Relaxed structures: Ccce AuSn4(110) on C2/m HgCdO2(100)

1 cell of AuSn4(110) on 2 of HgCdO2(100), with [001] along [001]; the film is strained by +2.7% and −0.8% in the plane and −1.0% along its normal. The learned potential PET-MAD placed the film on the substrate, for up to three pairs of terminations. DFT then relaxed up to 6 Å on each side of the interface, with the rest of the substrate held and the rest of the film rigid, and the same atoms of each slab alone.

The interface (5 Au, 16 Cd, 16 Hg, 32 O and 20 Sn atoms), relaxed in r2SCAN+rVV10:
89
Lattice="0 6.4658 0 -6.9265 0 0 0 0 50.4" pbc="T T F"
O -5.194 3.6 7.014
O -1.731 3.6 7.014
Hg -5.194 5.488 7.538
Hg -1.73 5.488 7.538
Cd -3.464 2.368 7.646
Cd 0 2.368 7.646
O -5.196 0.922 8.089
O -1.732 0.922 8.089
O -6.926 2.713 9.89
O -3.463 2.713 9.89
Cd -5.196 1.331 10.425
Cd -1.732 1.331 10.425
Hg -3.463 4.574 10.503
Hg 0 4.574 10.503
O -3.465 6.443 11.096
O -0.002 6.443 11.096
O -5.195 1.889 12.665
O -1.732 1.889 12.665
Cd -3.463 0.526 13.351
Cd 0 0.526 13.351
Hg -5.195 3.759 13.351
Hg -1.732 3.759 13.351
O -5.195 5.628 14.036
O -1.732 5.628 14.036
O -3.463 1.137 15.579
O 0 1.137 15.579
Hg -3.463 3.007 16.265
Hg 0 3.007 16.265
Cd -5.195 6.24 16.265
Cd -1.732 6.24 16.265
O -3.463 4.877 16.95
O 0 4.877 16.95
O -5.195 0.385 18.493
O -1.732 0.385 18.493
Hg -5.195 2.255 19.179
Hg -1.732 2.255 19.179
Cd -3.463 5.488 19.179
Cd 0 5.488 19.179
O -5.195 4.125 19.864
O -1.732 4.125 19.864
O -3.463 6.099 21.407
O 0 6.099 21.407
Hg -3.463 1.503 22.093
Hg 0 1.503 22.093
Cd -5.195 4.736 22.093
Cd -1.732 4.736 22.093
O -3.463 3.373 22.778
O 0 3.373 22.778
O -5.201 5.321 24.345
O -1.733 5.268 24.341
Hg -5.198 0.703 25.047
Hg -1.737 0.665 24.973
Cd -6.913 3.937 24.985
Cd -3.487 3.938 24.976
O -1.738 2.546 25.578
O -5.2 2.567 25.715
O -3.449 4.469 27.25
O -0.032 4.473 27.278
Cd -1.752 3.087 27.716
Cd -5.197 3.189 27.896
Hg -0.028 6.322 28.038
Hg -3.457 6.304 28.054
O -3.473 1.799 28.621
O -0.034 1.812 28.576
Sn -0.191 2.597 30.583
Sn -3.217 2.408 30.673
Au -5.075 4.419 30.709
Sn -2.652 5.77 31.408
Sn -6.104 0.175 31.961
Au -3.7 1.218 33.316
Sn -5.668 3.328 33.444
Sn -1.847 3.57 33.495
Sn -1.139 0.173 34.33
Sn -4.503 5.602 35.008
Sn -4.009 2.362 36.005
Au -2.072 4.517 36.183
Sn -0.144 2.362 36.366
Sn -6.542 5.583 37.311
Sn -2.932 0.215 37.883
Au -0.535 1.272 39.04
Sn -2.41 3.421 38.952
Sn -5.453 3.341 39.162
Sn -4.958 0.292 40.045
Sn -1.529 5.693 40.808
Au -5.963 4.527 41.648
Sn -0.811 2.347 41.751
Sn -3.87 2.681 41.948
Sn -3.92 6.243 42.867
Sn -0.149 6.387 43.475

The strained slab of Ccce AuSn4(110) alone (5 Au and 20 Sn atoms), relaxed in r2SCAN+rVV10:
25
Lattice="0 6.4658 0 -6.9265 0 0 0 0 26.88" pbc="T T F"
Sn -0.037 3.076 6.987
Sn -3.068 2.59 7.137
Au -4.802 4.71 7.519
Sn -2.422 6.084 7.784
Sn -6.102 0.509 8.295
Au -3.593 1.296 9.808
Sn -1.748 3.638 9.804
Sn -5.662 3.273 9.867
Sn -1.092 0.177 10.73
Sn -4.477 5.639 11.469
Sn -4.037 2.349 12.462
Au -2.1 4.505 12.639
Sn -0.172 2.349 12.823
Sn -6.57 5.57 13.768
Sn -2.96 0.202 14.34
Sn -2.438 3.409 15.408
Au -0.563 1.259 15.497
Sn -5.481 3.329 15.619
Sn -4.987 0.28 16.501
Sn -1.557 5.68 17.264
Au -5.99 4.514 18.105
Sn -0.839 2.334 18.207
Sn -3.898 2.669 18.404
Sn -3.948 6.23 19.324
Sn -0.177 6.374 19.932

The interface (5 Au, 16 Cd, 16 Hg, 32 O and 20 Sn atoms), relaxed in r2SCAN+rVV10:
89
Lattice="0 6.4658 0 -6.9265 0 0 0 0 50.4" pbc="T T F"
O -5.194 3.6 7.048
O -1.731 3.6 7.048
Hg -5.194 5.488 7.572
Hg -1.73 5.488 7.572
Cd -3.464 2.368 7.68
Cd 0 2.368 7.68
O -5.196 0.922 8.123
O -1.732 0.922 8.123
O -6.926 2.713 9.925
O -3.463 2.713 9.925
Cd -5.196 1.331 10.459
Cd -1.732 1.331 10.459
Hg -3.463 4.574 10.537
Hg 0 4.574 10.537
O -3.465 6.443 11.13
O -0.002 6.443 11.13
O -5.195 1.889 12.7
O -1.732 1.889 12.7
Cd -3.463 0.526 13.385
Cd 0 0.526 13.385
Hg -5.195 3.759 13.385
Hg -1.732 3.759 13.385
O -5.195 5.628 14.071
O -1.732 5.628 14.071
O -3.463 1.137 15.613
O 0 1.137 15.613
Hg -3.463 3.007 16.299
Hg 0 3.007 16.299
Cd -5.195 6.24 16.299
Cd -1.732 6.24 16.299
O -3.463 4.877 16.985
O 0 4.877 16.985
O -5.195 0.385 18.527
O -1.732 0.385 18.527
Hg -5.195 2.255 19.213
Hg -1.732 2.255 19.213
Cd -3.463 5.488 19.213
Cd 0 5.488 19.213
O -5.195 4.125 19.899
O -1.732 4.125 19.899
O -3.463 6.099 21.441
O 0 6.099 21.441
Hg -3.463 1.503 22.127
Hg 0 1.503 22.127
Cd -5.195 4.736 22.127
Cd -1.732 4.736 22.127
O -3.463 3.373 22.812
O 0 3.373 22.812
O -5.183 5.3 24.366
O -1.739 5.296 24.377
Hg -1.744 0.687 25.048
Cd -6.916 3.923 24.992
Cd -3.467 3.946 25.028
Hg -5.176 0.687 25.052
O -5.169 2.553 25.721
O -1.747 2.562 25.691
O -6.895 4.493 27.204
O -3.478 4.521 27.371
Cd -1.712 3.189 27.831
Cd -5.195 3.15 27.884
Hg -6.907 6.388 27.887
Hg -3.475 6.394 28.091
O -0.011 1.833 28.639
O -3.42 1.885 28.725
Sn -0.206 4.766 30.631
Sn -0.211 1.814 30.812
Sn -3.247 1.954 30.875
Au -5.097 0.108 31.5
Sn -3.006 4.771 31.686
Sn -5.958 4.502 33.31
Sn -5.496 1.467 33.992
Au -3.449 3.596 34.208
Sn -1.681 1.352 34.266
Sn -1.167 4.688 35.295
Sn -4.446 5.817 35.909
Sn -3.922 2.575 36.857
Au -1.986 0.413 37.036
Sn -0.055 2.573 37.211
Sn -6.453 5.837 38.177
Sn -2.782 4.707 38.694
Sn -2.259 1.384 39.88
Sn -5.282 1.632 39.908
Au -0.452 3.646 39.861
Sn -4.841 4.611 40.797
Sn -1.297 5.598 41.828
Au -5.805 0.357 42.372
Sn -0.74 2.444 42.494
Sn -3.802 2.248 42.73
Sn -3.8 5.2 43.536

The strained slab of Ccce AuSn4(110) alone (5 Au and 20 Sn atoms), relaxed in r2SCAN+rVV10:
25
Lattice="0 6.4658 0 -6.9265 0 0 0 0 26.88" pbc="T T F"
Sn -0.172 4.768 6.901
Sn -0.318 1.872 7.718
Sn -3.415 2.208 7.783
Au -5.155 0.063 8.084
Sn -2.731 5.26 8.507
Sn -6.064 4.307 9.633
Sn -1.843 1.06 10.47
Au -3.532 3.344 10.545
Sn -5.703 1.352 10.601
Sn -1.202 4.387 11.756
Sn -4.492 5.496 12.312
Sn -3.968 2.253 13.26
Au -2.031 0.091 13.439
Sn -0.101 2.251 13.615
Sn -6.499 5.515 14.581
Sn -2.827 4.386 15.097
Sn -2.305 1.063 16.283
Sn -5.327 1.31 16.311
Au -0.497 3.325 16.265
Sn -4.887 4.289 17.2
Sn -1.343 5.277 18.232
Au -5.851 0.036 18.775
Sn -0.786 2.123 18.897
Sn -3.847 1.927 19.133
Sn -3.845 4.879 19.94

The interface (5 Au, 16 Cd, 16 Hg, 32 O and 20 Sn atoms), relaxed in r2SCAN+rVV10:
89
Lattice="0 6.4658 0 -6.9265 0 0 0 0 50.4" pbc="T T F"
O -5.194 3.6 6.729
O -1.731 3.6 6.729
Hg -5.194 5.488 7.253
Hg -1.73 5.488 7.253
Cd -3.464 2.368 7.361
Cd 0 2.368 7.361
O -5.196 0.922 7.804
O -1.732 0.922 7.804
O -6.926 2.713 9.606
O -3.463 2.713 9.606
Cd -5.196 1.331 10.14
Cd -1.732 1.331 10.14
Hg -3.463 4.574 10.218
Hg 0 4.574 10.218
O -3.465 6.443 10.812
O -0.002 6.443 10.812
O -5.195 1.889 12.381
O -1.732 1.889 12.381
Cd -3.463 0.526 13.066
Cd 0 0.526 13.066
Hg -5.195 3.759 13.066
Hg -1.732 3.759 13.066
O -5.195 5.628 13.752
O -1.732 5.628 13.752
O -3.463 1.137 15.295
O 0 1.137 15.295
Hg -3.463 3.007 15.98
Hg 0 3.007 15.98
Cd -5.195 6.24 15.98
Cd -1.732 6.24 15.98
O -3.463 4.877 16.666
O 0 4.877 16.666
O -5.195 0.385 18.209
O -1.732 0.385 18.209
Hg -5.195 2.255 18.894
Hg -1.732 2.255 18.894
Cd -3.463 5.488 18.894
Cd 0 5.488 18.894
O -5.195 4.125 19.58
O -1.732 4.125 19.58
O -3.463 6.099 21.123
O 0 6.099 21.123
Hg -3.463 1.503 21.808
Hg 0 1.503 21.808
Cd -5.195 4.736 21.808
Cd -1.732 4.736 21.808
O -3.463 3.373 22.494
O 0 3.373 22.494
O -5.209 5.293 24.042
O -1.736 5.297 24.054
Hg -5.212 0.681 24.714
Hg -1.736 0.684 24.733
Cd -3.476 3.939 24.686
Cd -0.009 3.95 24.705
O -5.216 2.554 25.352
O -1.735 2.556 25.384
O -3.519 4.5 26.925
O -6.925 4.525 27.004
Cd -5.213 3.135 27.501
Cd -1.764 3.141 27.517
Hg -3.518 6.359 27.71
Hg -6.92 6.387 27.772
O -3.537 1.825 28.404
O -6.912 1.87 28.412
Sn -2 4.576 30.113
Sn -6.872 2.353 30.541
Sn -3.674 2.113 30.572
Au -1.647 0.457 31.494
Sn -6.175 5.354 31.981
Sn -2.592 4.72 33.007
Sn -5.376 1.429 33.884
Sn -2.22 1.692 33.899
Au -0.123 3.738 34.12
Sn -4.713 4.875 35.177
Sn -1.012 5.966 35.779
Sn -0.488 2.724 36.727
Au -5.478 0.562 36.907
Sn -3.548 2.722 37.082
Sn -3.019 5.986 38.048
Sn -6.317 4.885 38.624
Sn -5.809 1.59 39.62
Au -3.925 3.798 39.672
Sn -1.911 1.796 39.868
Sn -1.415 4.772 40.909
Sn -5.007 5.656 41.591
Au -2.591 0.507 42.236
Sn -4.384 2.68 42.379
Sn -0.656 2.451 42.767
Sn -2.527 4.694 43.815

The strained slab of Ccce AuSn4(110) alone (5 Au and 20 Sn atoms), relaxed in r2SCAN+rVV10:
25
Lattice="0 6.4658 0 -6.9265 0 0 0 0 26.88" pbc="T T F"
Sn -1.775 4.601 6.437
Sn -3.67 2.388 7.453
Sn -6.856 2.567 7.795
Au -1.763 0.425 8.002
Sn -6.272 5.514 8.606
Sn -2.853 4.687 9.375
Sn -2.442 1.699 10.41
Sn -5.493 1.425 10.614
Au -0.354 3.711 10.601
Sn -4.891 4.776 11.702
Sn -1.233 5.876 12.309
Sn -0.709 2.633 13.257
Au -5.699 0.471 13.437
Sn -3.769 2.631 13.612
Sn -3.24 5.895 14.578
Sn -6.538 4.795 15.154
Sn -6.03 1.499 16.151
Au -4.147 3.707 16.203
Sn -2.132 1.705 16.398
Sn -1.637 4.681 17.439
Sn -5.228 5.565 18.121
Au -2.813 0.416 18.766
Sn -4.606 2.589 18.91
Sn -0.877 2.36 19.297
Sn -2.748 4.603 20.345
